Relaxed crystal structures

BaZn2O3 (Immm), relaxed in PBEsol:
{"group": "Immm", "cell": {"a": 3.494, "b": 4.302, "c": 10.436}, "sites": [["Ba", "2a", 0, 0, 0], ["Zn", "4i", 0, 0, 0.3115], ["O", "2c", 0.5, 0.5, 0], ["O", "4j", 0.5, 0, 0.2124]]}

BaZn2O3 (Cmc21), relaxed in PBEsol:
{"group": "Cmc2_1", "cell": {"a": 10.523, "b": 6.041, "c": 5.558}, "sites": [["Ba", "4a", 0, 0.2913, 0.488], ["Zn", "8b", 0.1778, 0.8297, 0.4981], ["O", "8b", 0.2099, 0.8826, 0.8415], ["O", "4a", 0, 0.7277, 0.4712]]}
